Relaxed structures from a DFT study of La on Hf's site in HfO2 (P21/c)

They can include metastable forms, forms that only their symmetry keeps from distorting, and reference structures, such as a clean host or a free molecule. Many lattices were held, and may come from another functional. Learned potentials proposed many of the starting structures, and made any amorphous part.

A supercell with the defect (47 Hf, 1 La and 96 O atoms, net moment 1 μB), relaxed in HSE06:
144
Lattice="-4.2489 10.3633 -5.2169 4.2489 10.3633 5.2169 11.0918 -5.1816 -5.2374" pbc="T T T"
Hf 7.796 5.364 -8.918
O 6.299 6.371 -7.809
O 6.655 3.801 -7.728
O 6.692 9.084 -7.634
O 8.481 0.88 -7.059
O 3.422 6.086 -7.07
O 8.573 6.08 -7.042
O 8.498 11.254 -7.044
Hf 5.129 4.957 -6.725
Hf 5.061 10.187 -6.743
Hf 7.319 2.369 -6.32
Hf 7.325 7.55 -6.3
Hf 2.196 7.558 -6.312
O 8.953 -1.715 -6.229
O 3.921 8.631 -6.054
O 3.893 3.465 -6.041
O 9.03 3.469 -6.041
O -1.192 8.636 -6.033
O 9.034 8.655 -6.039
O 5.718 1.297 -5.356
O 10.87 6.437 -5.353
O 10.852 11.615 -5.351
O 10.825 1.271 -5.349
O 0.628 6.435 -5.334
O 5.731 6.445 -5.304
O 0.613 11.613 -5.329
O 5.732 11.64 -5.334
O 6.215 3.946 -5.114
O 1.116 9.103 -5.119
O 6.201 9.112 -5.085
O 8.015 1.778 -4.418
O 2.932 6.902 -4.436
O 8.054 6.899 -4.432
O -2.176 12.099 -4.403
O 2.901 12.108 -4.396
O 8.033 12.103 -4.417
Hf 4.643 2.82 -4.153
Hf 9.769 2.8 -4.163
Hf 9.757 8.01 -4.187
Hf 9.779 13.158 -4.152
La 9.65 -2.484 -4.099
Hf -0.441 7.977 -4.146
Hf 4.654 7.989 -4.142
Hf 4.616 13.147 -4.147
Hf -0.463 13.172 -4.133
Hf 11.968 0.198 -3.712
Hf 6.84 0.267 -3.696
Hf 1.759 5.391 -3.7
Hf 6.863 5.409 -3.693
Hf 11.998 5.394 -3.722
Hf 1.755 10.57 -3.693
Hf 6.857 10.579 -3.701
Hf 12 10.594 -3.734
Hf 6.814 15.611 -3.596
O 8.549 -0.674 -3.385
O 3.484 4.327 -3.426
O 8.588 4.313 -3.422
O -1.597 9.482 -3.413
O 3.484 9.504 -3.431
O 8.565 9.494 -3.428
O 3.494 14.694 -3.423
O 8.623 14.726 -3.445
O 10.416 6.525 -2.778
O 5.27 1.361 -2.725
O 10.425 1.357 -2.727
O 0.199 6.512 -2.725
O 5.315 6.526 -2.713
O 0.21 11.699 -2.726
O 5.289 11.693 -2.727
O 10.412 11.686 -2.748
O 5.3 16.859 -2.713
O 10.864 9.062 -2.585
O 5.783 -1.334 -2.517
O 0.678 3.835 -2.534
O 5.786 3.863 -2.506
O 10.901 3.852 -2.515
O 0.696 9.016 -2.504
O 5.78 9.029 -2.491
O 0.677 14.21 -2.509
O 5.765 14.18 -2.483
O 2.504 0.861 -1.813
O 7.56 0.899 -1.761
O 2.5 6.044 -1.815
O 12.724 6.046 -1.82
O 7.634 6.062 -1.811
O 2.491 11.208 -1.794
O 7.596 11.231 -1.81
O 2.484 16.397 -1.794
Hf 9.315 4.922 -1.572
Hf -0.883 4.96 -1.551
Hf 4.215 -0.211 -1.533
Hf 4.217 4.971 -1.53
Hf -0.864 10.146 -1.519
Hf 4.213 10.138 -1.53
Hf 9.319 10.175 -1.549
Hf -0.886 15.337 -1.543
Hf 4.19 15.332 -1.515
Hf 11.513 7.61 -1.271
Hf 1.333 2.376 -1.087
Hf 6.401 2.392 -1.082
Hf 11.567 2.37 -1.101
Hf 1.325 7.543 -1.081
Hf 6.448 7.567 -1.079
Hf 1.327 12.737 -1.092
Hf 6.43 12.719 -1.069
Hf 1.327 17.929 -1.08
O 3.073 3.441 -0.822
O 8.143 3.459 -0.812
O 13.276 3.46 -0.819
O 3.052 8.62 -0.816
O 8.159 8.652 -0.81
O 3.058 13.791 -0.832
O -0.126 1.13 -0.159
O 9.933 6.496 -0.177
O 4.886 6.439 -0.113
O 4.87 11.608 -0.116
O 0.299 3.978 0.03
O 5.353 3.939 0.112
O 10.442 3.936 0.102
O 0.252 9.105 0.114
O 5.352 9.103 0.114
O 10.451 9.162 0.057
O 0.255 14.295 0.09
O 5.352 14.29 0.097
O 0.255 19.413 0.127
O 11.803 6.894 0.681
O 2.063 6.89 0.796
O 7.201 6.912 0.807
O 2.06 12.103 0.817
O 7.173 12.091 0.801
O 2.076 17.282 0.794
Hf 3.782 7.975 1.07
Hf 8.917 8.022 1.08
Hf 3.79 13.17 1.076
Hf 6.015 5.404 1.519
Hf 6.001 10.579 1.526
O 2.645 14.723 1.737
O 2.614 4.318 1.799
O 2.619 9.492 1.785
O 7.73 9.505 1.793
O 4.448 6.519 2.489
O 4.442 11.699 2.479
O 4.924 9.026 2.717
Hf 3.365 10.126 3.675
